Relaxed point defects in SnSeS3Sr3 (R3m)

Each is one defect in a periodic cell, named by the atoms that it adds and removes. Nearby atoms may have rearranged, and its site needn't be the most stable one. Unless it was free, the lattice is the bulk crystal's, which may come from another functional.

One S vacancy (S17Se6Sn6Sr18, charge +2), loosely relaxed in r2SCAN:
47
Lattice="0 10.0033 3.5036 8.6631 -5.0016 3.5036 4.3315 7.5024 -10.5108" pbc="T T T"
Sn 4.393 7.461 -10.248
S 6.241 8.6 -8.845
Se 8.662 5.025 -8.659
Sr 6.521 13.731 -6.972
Sr 6.459 6.246 -6.929
Sr 4.316 9.971 -6.933
Sr 10.794 6.052 -6.777
Sn 8.835 9.968 -6.797
S 6.838 11.076 -5.536
S 11.063 3.549 -5.369
S 8.694 7.784 -5.409
S 4.353 15.244 -5.376
S 6.222 3.608 -5.324
S 10.587 11.115 -5.324
S 2.196 3.742 -5.172
Se 4.304 7.493 -5.152
Se 12.946 7.505 -5.204
Sr 10.836 1.275 -3.478
Sr 6.518 8.79 -3.504
Sr 6.473 1.242 -3.413
Sr 4.331 5.03 -3.391
Sr 10.804 8.74 -3.41
Sr 8.617 12.466 -3.44
Sn 8.76 5.033 -3.276
Sn 4.307 12.571 -3.135
S 8.644 2.817 -1.888
S 6.754 6.187 -1.94
S 4.312 10.318 -1.876
S 1.862 6.096 -1.839
S 10.602 6.114 -1.826
Se 8.635 9.996 -1.654
Se 4.335 2.484 -1.61
Sr 6.495 3.974 -0.09
Sr 4.172 -0.077 -0.001
Sr 8.626 7.49 0.047
Sn 8.959 -0.129 0.076
Sr 2.135 3.73 0.094
Sr 10.789 3.746 0.065
Sr 2.164 11.261 0.063
Sn 4.42 7.543 0.232
S 8.647 -2.181 1.598
S 4.339 5.302 1.583
S 2.403 8.63 1.617
S 6.242 8.63 1.7
Se 8.619 4.96 1.85
Sr 6.451 6.241 3.57
Sr 8.742 2.588 3.723

One S vacancy (S17Se6Sn6Sr18, charge -2), loosely relaxed in r2SCAN:
47
Lattice="0 10.0033 3.5036 8.6631 -5.0016 3.5036 4.3315 7.5024 -10.5108" pbc="T T T"
Sn 4.393 7.614 -10.41
S 6.274 8.622 -8.899
Se 4.365 12.469 -8.66
Sr 6.515 6.244 -6.996
Sr 4.378 9.958 -6.99
Sr 10.865 6.134 -6.919
Sn 9.113 9.781 -6.714
S 7.004 10.967 -5.644
S 6.286 3.616 -5.368
S 11.068 3.562 -5.371
Se 4.346 7.502 -5.213
S 8.708 7.695 -5.227
S 10.704 11.165 -5.216
Se 8.646 14.933 -5.199
S 4.408 14.997 -5.199
Sr 10.902 1.214 -3.509
Sr 4.276 5.001 -3.488
Sr 6.516 8.791 -3.498
Sr 8.663 12.469 -3.464
Sr 6.484 1.2 -3.422
Sr 10.91 8.739 -3.391
Sn 8.793 4.989 -3.324
Sn 4.451 12.539 -3.345
S 8.713 2.751 -1.959
S 6.769 6.169 -2.026
S 2.466 13.588 -2.022
S 10.629 6.093 -1.861
S 4.351 10.201 -1.867
Se 4.301 2.52 -1.78
S 2.228 6.27 -1.672
Se 8.67 10.001 -1.694
Sr 4.232 -0.092 -0.085
Sr 6.5 3.913 -0.1
Sr 2.149 3.755 -0.017
Sr 8.635 7.5 0.026
Sr 2.186 11.284 -0.033
Sr 10.796 3.679 0.064
Sn 4.317 7.453 0.062
S 2.405 8.619 1.529
S 4.346 5.278 1.57
S 6.408 8.674 1.684
Sn 6.392 1.318 1.796
Se 8.684 5.048 1.779
S 8.674 -2.718 1.913
Sr 2.234 6.204 3.5
Sr 6.519 6.307 3.51
Sr 8.746 2.526 3.587

One S vacancy (S17Se6Sn6Sr18, charge +1, atomic moments summing to 0.4 μB), relaxed in r2SCAN:
47
Lattice="0 10.0033 3.5036 8.6631 -5.0016 3.5036 4.3315 7.5024 -10.5108" pbc="T T T"
Sn 4.404 7.508 -10.267
S 6.267 8.603 -8.842
Se 8.673 5.017 -8.668
Se 4.312 12.497 -8.673
Sr 6.522 13.732 -6.955
Sr 6.466 6.234 -6.937
Sr 4.327 9.978 -6.92
Sr 10.821 6.108 -6.813
Sn 8.857 9.959 -6.811
S 6.874 11.057 -5.543
S 11.071 3.573 -5.365
S 8.704 7.77 -5.408
S 4.356 15.278 -5.405
S 6.252 3.608 -5.339
S 10.617 11.109 -5.329
Se 4.311 7.49 -5.163
Sr 10.838 1.247 -3.467
Sr 4.268 4.975 -3.468
Sr 6.527 8.767 -3.504
Sr 6.479 1.239 -3.443
Sr 10.817 8.735 -3.412
Sr 8.637 12.465 -3.447
Sn 8.731 5.01 -3.27
Sn 4.391 12.517 -3.266
S 8.651 2.786 -1.89
S 6.72 6.155 -1.927
S 4.334 10.28 -1.89
S 2.418 13.607 -1.942
S 1.856 6.106 -1.837
S 10.583 6.101 -1.834
Se 8.644 9.992 -1.671
Se 4.332 2.481 -1.63
Sr 6.51 3.914 -0.068
Sr 4.254 -0.065 0.005
Sr 2.177 11.32 -0.01
Sr 2.137 3.729 0.086
Sr 10.794 3.733 0.062
Sr 8.65 7.492 0.062
Sn 4.39 7.538 0.225
Sn 8.296 0.239 0.766
S 8.608 -2.165 1.635
S 4.34 5.295 1.595
S 6.276 8.61 1.645
S 2.401 8.664 1.647
Se 8.632 4.957 1.849
Sr 6.475 6.241 3.563
Sr 8.749 2.554 3.695

One S vacancy (S17Se6Sn6Sr18, charge -1, atomic moments summing to 0.5 μB), loosely relaxed in r2SCAN:
47
Lattice="0 10.0033 3.5036 8.6631 -5.0016 3.5036 4.3315 7.5024 -10.5108" pbc="T T T"
S 6.317 8.628 -8.889
Se 8.695 5.008 -8.696
Se 4.383 12.472 -8.647
Sr 6.495 6.222 -6.99
Sr 4.378 9.956 -6.975
Sr 10.913 6.088 -6.857
Sn 9.029 9.85 -6.618
S 6.973 11.012 -5.602
S 11.113 3.54 -5.375
S 6.282 3.61 -5.382
S 8.697 7.721 -5.275
S 10.694 11.158 -5.257
Se 4.343 7.501 -5.217
S 4.414 14.967 -5.192
Sr 10.899 1.197 -3.507
Sr 4.256 4.992 -3.515
Sr 6.495 8.789 -3.482
Sr 10.915 8.733 -3.38
Sn 4.448 12.532 -3.354
Sr 8.675 12.499 -3.441
Sn 8.792 4.981 -3.326
S 6.763 6.167 -2.052
S 8.693 2.761 -1.969
S 2.452 13.564 -2.036
S 10.618 6.093 -1.867
S 4.334 10.178 -1.86
Se 4.293 2.513 -1.798
S 2.232 6.277 -1.662
Se 8.672 9.999 -1.711
Sr 4.233 -0.082 -0.15
Sr 6.475 3.944 -0.177
Sr 2.172 11.282 -0.06
Sr 2.161 3.754 -0.018
Sr 8.626 7.489 0.022
Sn 0.114 0.117 0.111
Sr 10.798 3.682 0.053
Sn 4.331 7.447 0.064
Sr 6.478 11.199 0.054
S 2.415 8.615 1.532
S 4.355 5.254 1.586
S 6.42 8.691 1.696
Sn 6.348 1.356 1.833
Se 8.634 4.969 1.777
S 8.676 -2.731 1.929
Sr 2.251 6.225 3.518
Sr 6.523 6.323 3.499
Sr 8.813 2.496 3.615

One S vacancy (S17Se6Sn6Sr18, charge -3, atomic moments summing to 0.6 μB), loosely relaxed in r2SCAN:
47
Lattice="0 10.0033 3.5036 8.6631 -5.0016 3.5036 4.3315 7.5024 -10.5108" pbc="T T T"
Sn 4.399 7.617 -10.406
S 6.285 8.634 -8.884
Se 4.359 12.477 -8.677
Sr 6.505 6.227 -6.981
Sr 4.397 9.981 -6.962
Sr 6.551 13.67 -6.969
Sr 10.844 6.124 -6.896
S 11.074 3.543 -5.376
S 6.293 3.612 -5.372
S 8.709 7.712 -5.331
S 10.702 11.157 -5.326
Se 4.342 7.493 -5.217
S 6.445 11.285 -5.185
S 4.391 14.904 -5.158
Se 8.646 14.949 -5.198
Sr 10.88 1.187 -3.477
Sr 4.267 4.992 -3.486
Sr 6.505 8.82 -3.513
Sr 10.867 8.762 -3.463
Sr 8.623 12.436 -3.515
Sr 6.487 1.195 -3.422
Sn 4.433 12.559 -3.393
Sn 8.796 5.015 -3.346
S 8.719 2.766 -1.976
S 6.782 6.173 -2.018
S 10.64 6.111 -1.878
S 4.343 10.119 -1.809
S 2.307 13.695 -1.84
Se 4.313 2.52 -1.742
Se 8.677 9.998 -1.708
S 2.275 6.292 -1.649
Sr 4.26 -0.079 -0.058
Sr 6.525 3.9 -0.086
Sr 2.138 3.787 -0.027
Sr 2.205 11.301 -0.036
Sr 10.795 3.676 0.07
Sn 4.344 7.453 0.052
Sr 8.67 7.529 0.054
S 2.447 8.61 1.546
Sn 6.787 1.115 1.563
S 4.354 5.221 1.597
S 6.415 8.663 1.663
Se 8.687 5.059 1.788
S 8.681 -2.777 1.953
Sn 4.991 2.167 3.404
Sr 6.51 6.32 3.506
Sr 8.754 2.569 3.622

One Se vacancy (S18Se5Sn6Sr18, charge +2), relaxed in r2SCAN:
47
Lattice="0 10.0033 3.5036 8.6631 -5.0016 3.5036 4.3315 7.5024 -10.5108" pbc="T T T"
Sn 4.393 7.53 -10.196
Se 8.675 4.963 -8.675
S 6.223 8.591 -8.701
Se 4.318 12.541 -8.697
Sr 6.604 6.151 -6.998
Sr 4.302 10.15 -7.013
Sn 8.714 10.02 -6.772
S 8.609 7.757 -5.383
S 6.686 11.078 -5.384
S 11.081 3.617 -5.291
S 6.227 3.652 -5.316
S 10.582 11.104 -5.327
S 4.341 15.3 -5.29
Sr 10.743 1.2 -3.539
Sr 6.458 1.207 -3.424
Sr 10.811 8.747 -3.449
Sr 6.616 8.82 -3.415
Sr 8.649 12.485 -3.442
Sr 4.303 4.831 -3.338
Sn 8.749 5.005 -3.303
Sn 4.386 12.556 -3.301
S 6.696 6.142 -1.999
S 4.338 10.238 -1.996
S 8.742 2.766 -1.892
S 1.982 6.142 -1.931
S 2.429 13.691 -1.891
S 10.621 6.063 -1.822
Se 8.647 9.992 -1.667
Se 4.315 2.442 -1.641
Sr 6.502 3.753 0.034
Sr 2.172 11.251 0.036
Sr 4.314 -0.034 0.083
Sr 2.147 3.741 0.069
Sr 8.612 7.489 0.074
Sn 8.714 0.012 0.217
Sr 10.679 3.808 0.156
Sn 4.374 7.523 0.256
S 8.692 -2.222 1.616
S 6.746 1.128 1.606
S 4.336 5.263 1.61
S 2.389 8.636 1.621
S 6.252 8.61 1.676
Se 8.621 5.021 1.841
Sr 6.539 -1.23 3.502
Sr 2.2 6.273 3.508
Sr 8.635 2.507 3.56
Sr 6.473 6.234 3.572

One Se vacancy (S18Se5Sn6Sr18, charge +1, atomic moments summing to 0.2 μB), loosely relaxed in r2SCAN:
47
Lattice="0 10.0033 3.5036 8.6631 -5.0016 3.5036 4.3315 7.5024 -10.5108" pbc="T T T"
Sn 4.389 7.526 -10.224
S 6.248 8.604 -8.774
Se 8.64 4.982 -8.651
Se 4.313 12.493 -8.663
Sr 6.495 6.223 -6.938
Sr 4.308 10.008 -6.939
Sn 8.721 10.023 -6.763
S 8.643 7.764 -5.388
S 6.71 11.105 -5.39
S 6.242 3.636 -5.322
S 11.069 3.627 -5.343
S 10.586 11.11 -5.324
S 4.345 15.285 -5.342
Sr 10.823 1.245 -3.487
Sr 6.534 8.772 -3.468
Sr 6.47 1.219 -3.434
Sr 4.302 4.968 -3.424
Sr 10.801 8.746 -3.434
Sr 8.643 12.481 -3.432
Sn 8.745 5.011 -3.287
Sn 4.39 12.552 -3.285
S 8.708 2.771 -1.892
S 1.946 6.119 -1.869
S 6.725 6.125 -1.944
S 4.336 10.268 -1.944
S 2.413 13.657 -1.891
S 10.607 6.082 -1.819
Se 4.318 2.492 -1.675
Se 8.645 9.992 -1.666
Sr 6.513 3.756 0.032
Sr 2.172 11.254 0.027
Sr 4.31 -0.025 0.075
Sr 2.144 3.734 0.07
Sr 10.784 3.741 0.084
Sr 8.623 7.493 0.069
Sn 8.708 0.013 0.233
Sn 4.382 7.525 0.258
S 8.683 -2.229 1.615
S 6.737 1.126 1.61
S 4.337 5.267 1.609
S 2.392 8.632 1.615
S 6.255 8.611 1.676
Se 8.655 4.999 1.817
Sr 6.524 -1.238 3.508
Sr 2.197 6.271 3.519
Sr 8.632 2.497 3.565
Sr 6.474 6.234 3.57

One Sr vacancy (S18Se6Sn6Sr17, charge -2), loosely relaxed in r2SCAN:
47
Lattice="0 10.0033 3.5036 8.6631 -5.0016 3.5036 4.3315 7.5024 -10.5108" pbc="T T T"
Sn 4.379 7.434 -10.208
S 6.232 8.62 -8.847
Se 8.658 4.994 -8.674
Se 4.325 12.483 -8.671
Sr 6.426 13.774 -6.954
Sr 6.489 6.269 -6.932
Sr 10.813 6.307 -6.884
Sr 4.245 10.054 -6.899
Sn 8.688 10.052 -6.814
S 8.608 7.804 -5.518
S 11.057 3.611 -5.377
S 6.699 11.144 -5.391
S 6.27 3.625 -5.34
S 4.442 15.291 -5.287
Se 4.312 7.494 -5.146
Sr 10.881 1.198 -3.558
Sr 6.485 1.243 -3.473
Sr 6.639 8.749 -3.528
Sr 8.7 12.416 -3.482
Sr 4.326 4.993 -3.442
Sr 2.148 8.666 -3.374
Sn 4.392 12.54 -3.276
Sn 8.802 5.006 -3.178
S 8.651 2.722 -1.858
S 6.738 6.116 -1.879
S 4.337 10.288 -1.894
S 2.402 13.636 -1.864
S 1.913 6.074 -1.789
Se 4.309 2.499 -1.659
S 10.611 5.943 -1.679
Se 8.627 10.014 -1.653
Sr 6.52 3.765 0.039
Sr 8.714 7.494 -0.017
Sr 2.176 11.263 0.013
Sr 4.292 -0.007 0.089
Sr 2.109 3.732 0.109
Sn 4.379 7.563 0.215
Sn 8.721 0.002 0.264
S 8.661 -2.245 1.619
S 6.726 1.127 1.621
S 4.33 5.332 1.564
S 2.395 8.648 1.614
S 6.245 8.652 1.646
Se 8.647 4.993 1.847
Sr 6.454 6.292 3.521
Sr 8.541 2.495 3.689
S 6.188 3.758 5.004

One Sn vacancy (S18Se6Sn5Sr18, charge -2), relaxed in r2SCAN:
47
Lattice="0 10.0033 3.5036 8.6631 -5.0016 3.5036 4.3315 7.5024 -10.5108" pbc="T T T"
Se 8.659 5.003 -8.704
Se 4.321 12.507 -8.709
S 6.576 8.808 -8.64
Sr 6.472 6.283 -7.006
Sr 10.842 6.255 -6.984
Sr 4.337 9.972 -7.008
Sn 8.59 9.974 -6.891
S 6.282 3.646 -5.382
S 8.663 7.711 -5.371
S 6.692 11.145 -5.382
S 10.759 11.222 -5.259
Se 4.323 7.502 -5.198
S 10.708 3.845 -5.114
S 4.341 14.813 -5.08
Sr 10.854 1.271 -3.496
Sr 4.343 5.004 -3.451
Sr 6.502 8.744 -3.453
Sr 2.163 8.772 -3.464
Sr 10.829 8.812 -3.49
Sr 8.72 12.488 -3.484
Sn 8.843 4.96 -3.394
Sn 4.386 12.69 -3.385
S 8.674 2.754 -1.882
S 1.933 6.126 -1.86
S 10.626 6.133 -1.885
S 2.377 13.652 -1.877
Se 4.326 2.501 -1.7
S 6.528 6.255 -1.722
S 4.346 9.954 -1.668
Se 8.663 10.01 -1.69
Sr 6.486 3.805 0.02
Sr 8.619 7.49 0.027
Sr 2.199 11.225 0.025
Sr 6.465 11.229 0.034
Sr 4.261 -0.004 0.051
Sr 2.151 3.719 0.069
Sn 8.72 0.005 0.236
Sn 4.361 7.586 0.167
S 8.673 -2.245 1.6
S 6.713 1.135 1.603
S 6.259 8.627 1.645
S 4.321 5.132 1.705
S 2.319 8.669 1.664
Se 8.661 5.008 1.805
Sr 2.18 6.269 3.516
Sr 8.624 2.526 3.587
Sr 6.464 6.201 3.563

One interstitial S atom (S19Se6Sn6Sr18, charge -2), loosely relaxed in r2SCAN:
49
Lattice="0 10.0033 3.5036 8.6631 -5.0016 3.5036 4.3315 7.5024 -10.5108" pbc="T T T"
Sn 4.27 7.491 -10.282
S 6.193 8.62 -8.913
Se 8.606 5.017 -8.737
Sr 6.437 6.244 -6.971
Sr 10.786 6.176 -6.955
Sr 4.264 10.009 -7.003
Sr 6.466 13.73 -7.025
Sn 8.724 10.014 -6.936
S 6.765 11.102 -5.551
S 8.652 7.802 -5.444
S 10.972 3.604 -5.348
S 6.38 3.675 -5.349
Se 4.293 7.53 -5.24
S 4.351 14.732 -5.029
Sr 4.353 5.011 -3.493
Sr 6.455 8.817 -3.508
Sr 10.827 8.845 -3.518
Sr 8.63 12.498 -3.518
Sr 6.499 1.198 -3.435
Sr 10.715 1.191 -3.351
Sn 4.545 12.579 -3.368
Sn 8.738 5.299 -3.309
S 8.684 3.183 -1.988
S 6.659 6.271 -1.896
S 10.662 6.346 -1.864
S 2.048 6.383 -1.933
S 2.668 13.436 -1.905
Se 8.646 10.045 -1.842
S 8.565 0.128 -1.743
Se 4.309 2.521 -1.698
S 4.309 9.886 -1.641
Sr 6.517 3.826 -0.054
Sr 4.274 -0.023 -0.013
Sr 2.097 3.724 -0.021
Sr 10.809 3.916 -0.037
Sr 2.195 11.192 0.022
Sn 4.172 7.49 0.081
Sr 8.621 7.675 0.134
Sn 8.905 -0.251 0.61
S 6.79 1.026 1.535
S 5.979 8.491 1.538
S 2.236 8.618 1.629
S 4.24 5.03 1.684
Se 8.62 5.066 1.776
S 8.542 -3.052 2.061
Sr 6.367 6.222 3.447
Sr 8.616 2.525 3.474
S 6.242 3.656 5.024
Se 8.618 0.008 5.228

One interstitial S atom (S19Se6Sn6Sr18, charge -1, atomic moments summing to 0.7 μB), relaxed in r2SCAN:
49
Lattice="0 10.0033 3.5036 8.6631 -5.0016 3.5036 4.3315 7.5024 -10.5108" pbc="T T T"
Sn 4.289 7.543 -10.286
S 6.212 8.593 -8.898
Se 8.625 5.005 -8.746
Sr 6.452 6.225 -6.973
Sr 4.259 10.001 -6.991
Sr 6.474 13.733 -7.027
Sr 10.781 6.179 -6.947
Sn 8.705 10.079 -6.902
S 8.654 7.843 -5.501
S 6.753 11.117 -5.524
S 6.37 3.645 -5.362
S 11.002 3.594 -5.365
Se 12.957 7.497 -5.275
Se 4.293 7.51 -5.238
S 4.341 14.76 -5.072
Sr 4.365 4.992 -3.496
Sr 6.459 8.806 -3.51
Sr 10.819 8.817 -3.518
Sr 8.639 12.498 -3.501
Sr 6.513 1.197 -3.44
Sr 10.709 1.18 -3.35
Sn 4.522 12.605 -3.368
Sn 8.693 5.346 -3.301
S 8.655 3.171 -2.082
S 6.643 6.274 -1.871
S 10.642 6.311 -1.857
S 2.648 13.453 -1.913
S 2.094 6.302 -1.825
Se 8.65 10.027 -1.827
S 8.554 0.132 -1.651
Se 4.311 2.502 -1.708
S 4.313 9.864 -1.672
Sr 6.525 3.814 -0.07
Sr 4.286 -0.033 -0.016
Sr 2.124 3.692 0.018
Sr 10.791 3.867 -0.046
Sr 2.21 11.18 -0.004
Sn 4.137 7.531 0.064
Sr 8.625 7.673 0.15
Sn 8.862 -0.215 0.686
S 5.972 8.496 1.48
S 6.778 1.042 1.558
S 4.252 5.083 1.607
S 2.247 8.621 1.621
Se 8.625 5.043 1.769
S 8.58 -2.984 2.011
Sr 6.375 6.22 3.428
Sr 8.609 2.528 3.507
S 6.245 3.659 5.049

One interstitial Se atom (S18Se7Sn6Sr18, charge -2), loosely relaxed in r2SCAN:
49
Lattice="0 10.0033 3.5036 8.6631 -5.0016 3.5036 4.3315 7.5024 -10.5108" pbc="T T T"
S 5.976 8.639 -9.01
Se 4.291 12.503 -8.612
S 8.567 8.342 -7.463
Sr 6.503 6.367 -6.957
Sr 10.729 6.392 -6.95
Sn 12.779 2.652 -6.889
Sr 4.285 9.979 -6.926
Sr 6.459 13.844 -6.945
S 6.811 11.092 -5.415
S 6.328 3.675 -5.264
S 10.892 3.69 -5.269
Se 8.629 14.893 -5.158
S 4.325 15.16 -5.207
Se 4.343 7.538 -5.088
S 10.728 11.026 -5.062
Se 8.668 7.09 -4.646
Sr 10.887 1.281 -3.407
Sr 4.389 5.008 -3.375
Sr 8.633 12.487 -3.353
Sr 6.491 1.291 -3.327
Sr 2.194 8.733 -3.285
Sr 6.496 8.757 -3.309
Sr 10.857 8.695 -3.223
Sn 4.472 12.577 -3.233
Sn 8.727 5.056 -3.01
S 2.501 13.641 -1.869
S 2.043 6.139 -1.77
S 4.362 10.331 -1.755
Se 4.32 2.53 -1.581
S 6.67 6.144 -1.629
S 10.658 6.113 -1.587
S 8.744 2.31 -1.462
Se 8.64 10.019 -1.545
Sn 8.881 0.152 0.136
Sr 2.038 3.729 0.066
Sr 2.152 11.324 0.131
Sr 4.277 0.047 0.237
Sr 6.491 3.734 0.184
Sr 8.638 7.532 0.211
Sn 4.353 7.699 0.199
S 7.025 1.121 1.527
S 4.215 5.485 1.46
S 2.341 8.73 1.671
S 8.575 -2.511 1.838
S 6.242 8.665 1.755
Se 8.65 5.011 1.923
Sr 8.669 2.488 3.641
Sn 4.597 3.16 3.592
Sr 6.44 6.24 3.612

One interstitial Sr atom (S18Se6Sn6Sr19, charge +2), loosely relaxed in r2SCAN:
49
Lattice="0 10.0033 3.5036 8.6631 -5.0016 3.5036 4.3315 7.5024 -10.5108" pbc="T T T"
Sn 4.472 7.572 -10.391
S 6.29 8.574 -8.855
Se 8.677 5.001 -8.678
Se 4.323 12.5 -8.641
Sr 6.499 6.249 -6.978
Sr 4.349 9.983 -6.963
Sr 10.776 6.257 -6.856
Sn 8.701 10.034 -6.706
S 4.421 15.296 -5.555
S 6.103 3.617 -5.517
S 11.143 3.624 -5.518
S 8.631 7.781 -5.342
S 6.687 11.143 -5.342
S 10.53 11.135 -5.259
Se 4.277 7.46 -5.204
Sr 11.101 1.359 -3.802
Sr 4.196 4.963 -3.496
Sn 8.675 4.953 -3.492
Sr 6.468 8.743 -3.521
Sn 4.319 12.503 -3.501
Sr 10.8 8.72 -3.43
Sr 8.615 12.508 -3.437
S 6.676 5.973 -2.111
S 4.191 10.282 -2.097
Sr 8.63 -0.045 -1.992
S 8.614 2.727 -2.041
S 10.525 5.96 -2.013
S 2.351 13.588 -2.021
Se 4.264 2.475 -1.698
Se 8.601 9.962 -1.589
S 2.06 6.221 -1.449
Sr 8.546 7.123 -0.27
Sr 6.131 11.332 -0.262
Sr 10.733 3.645 0.008
Sr 6.481 3.692 -0.01
Sr 2.112 11.266 -0.009
Sr 4.319 -0.036 0.053
Sr 2.218 3.691 0.232
Sn 4.313 7.459 0.167
Sn 8.754 0.151 0.987
S 4.403 5.277 1.6
S 2.476 8.649 1.591
S 6.277 8.599 1.583
S 8.679 -2.227 1.816
Se 8.608 4.944 1.815
S 6.652 1.217 1.905
Sr 2.235 6.244 3.519
Sr 6.463 6.232 3.583
Sr 8.624 2.611 3.806

One interstitial Sr atom (S18Se6Sn6Sr19, charge +1, atomic moments summing to 0.5 μB), loosely relaxed in r2SCAN:
49
Lattice="0 10.0033 3.5036 8.6631 -5.0016 3.5036 4.3315 7.5024 -10.5108" pbc="T T T"
Sn 4.458 7.565 -10.404
S 6.291 8.596 -8.895
Se 8.678 4.997 -8.695
Se 4.323 12.495 -8.625
Sr 6.492 6.245 -7.005
Sr 4.354 9.979 -6.979
Sr 10.79 6.266 -6.883
Sn 8.699 10.028 -6.752
S 6.154 3.6 -5.516
S 11.123 3.621 -5.513
S 4.418 15.219 -5.487
S 8.628 7.778 -5.356
S 10.547 11.124 -5.309
S 6.602 11.188 -5.263
Se 4.294 7.466 -5.238
Sr 11.077 1.329 -3.785
Sr 4.239 4.956 -3.535
Sn 8.678 4.995 -3.482
Sr 6.462 8.755 -3.522
Sn 4.378 12.491 -3.523
Sr 8.622 12.495 -3.456
Sr 10.805 8.734 -3.444
S 6.685 6.013 -2.096
S 4.212 10.258 -2.084
S 8.618 2.745 -2.048
S 10.53 6.008 -2.014
S 2.348 13.591 -2.006
Sr 8.679 0.004 -1.652
Se 4.265 2.478 -1.734
S 2.308 6.331 -1.582
Se 8.617 9.969 -1.561
Sr 8.55 7.198 -0.221
Sr 6.173 11.285 -0.237
Sr 4.316 -0.04 0.013
Sr 6.464 3.708 -0.027
Sr 10.757 3.678 -0.023
Sr 2.128 11.246 -0.042
Sn 4.298 7.442 0.101
Sr 2.184 3.718 0.155
Sn 8.666 0.116 1.357
S 4.371 5.255 1.57
S 2.447 8.627 1.557
S 6.346 8.644 1.621
S 8.658 -2.508 1.782
Se 8.611 4.93 1.777
S 6.324 1.34 1.905
Sr 2.23 6.237 3.509
Sr 6.462 6.236 3.535
Sr 8.626 2.557 3.727

One interstitial Sn atom (S18Se6Sn7Sr18, charge +4), loosely relaxed in r2SCAN:
49
Lattice="0 10.0033 3.5036 8.6631 -5.0016 3.5036 4.3315 7.5024 -10.5108" pbc="T T T"
S 6.223 8.658 -8.853
Se 8.655 5.058 -8.64
Sr 4.294 10.046 -6.988
Sr 6.522 13.806 -6.962
Sr 6.509 6.324 -6.942
S 6.733 11.162 -5.535
S 4.448 15.31 -5.366
S 10.725 3.647 -5.246
Se 12.972 7.548 -5.18
Se 4.321 7.56 -5.19
S 6.654 3.666 -5.15
S 8.678 7.721 -5.078
Sn 8.714 3.901 -3.897
Sr 8.642 12.432 -3.65
Sr 10.966 1.131 -3.472
Sr 10.965 9.03 -3.476
Sr 6.356 9.052 -3.504
Sr 4.349 5.091 -3.361
Sn 4.163 12.41 -3.331
Sn 8.612 6.43 -2.969
S 8.671 2.502 -1.925
S 1.951 6.158 -1.883
S 4.219 10.281 -1.877
S 2.553 13.658 -1.826
Se 4.354 2.569 -1.665
S 10.708 6.51 -1.669
Se 8.65 10.031 -1.694
S 6.545 6.581 -1.635
Sr 2.139 3.793 0.046
Sn 0.31 -0.081 0.13
Sr 4.313 0.087 0.147
Sr 10.771 3.739 0.066
Sr 6.52 3.777 0.071
Sr 6.364 11.132 0.083
Sr 2.166 11.3 0.099
Sn 8.741 -0.036 0.296
Sn 4.328 7.468 0.449
Sr 8.64 7.765 0.386
S 6.793 1.146 1.575
S 8.681 -2.251 1.687
S 4.353 5.146 1.747
S 6.131 8.649 1.747
Se 8.661 5.075 1.799
S 2.233 8.751 1.782
Sr 6.548 -1.169 3.488
Sr 8.675 2.516 3.499
Sn 4.398 2.723 3.614
Sr 6.506 6.304 3.621
S 6.267 3.678 5.033

One interstitial Sn atom (S18Se6Sn7Sr18, charge +2), loosely relaxed in r2SCAN:
49
Lattice="0 10.0033 3.5036 8.6631 -5.0016 3.5036 4.3315 7.5024 -10.5108" pbc="T T T"
Sn 4.425 7.539 -10.353
S 6.273 8.56 -8.871
Se 8.666 5.002 -8.712
Se 4.317 12.49 -8.698
Sr 6.461 6.232 -6.992
Sr 4.315 9.968 -6.99
Sr 10.746 6.227 -6.854
Sn 8.663 10.013 -6.716
S 6.168 3.61 -5.461
S 11.101 3.615 -5.486
S 4.378 15.278 -5.519
S 8.62 7.745 -5.351
S 6.65 11.151 -5.369
S 10.517 11.129 -5.334
Se 4.263 7.46 -5.219
Sr 10.958 1.301 -3.742
Sr 4.273 4.968 -3.493
Sr 6.453 8.74 -3.527
Sr 10.81 8.73 -3.475
Sr 8.615 12.507 -3.476
Sn 8.707 5.052 -3.421
Sn 4.383 12.503 -3.427
S 8.671 2.71 -1.972
S 6.705 6.037 -2.031
S 10.561 6.049 -1.955
S 4.244 10.29 -2.032
S 2.294 13.667 -1.926
Se 8.629 9.979 -1.792
Sn 8.647 0.009 -1.718
Se 4.303 2.47 -1.706
S 2.012 6.174 -1.569
Sr 8.585 7.342 -0.168
Sr 6.326 11.255 -0.182
Sr 4.297 -0.045 0.022
Sr 6.508 3.748 -0.025
Sr 10.768 3.723 0.007
Sr 2.154 11.247 -0.019
Sr 2.226 3.667 0.217
Sn 4.27 7.426 0.184
Sn 8.719 0.049 0.997
S 6.257 8.582 1.54
S 4.367 5.239 1.62
S 2.425 8.631 1.595
S 8.665 -2.276 1.796
S 6.661 1.169 1.797
Se 8.627 4.977 1.8
Sr 2.188 6.243 3.513
Sr 6.455 6.216 3.537
Sr 8.614 2.606 3.74
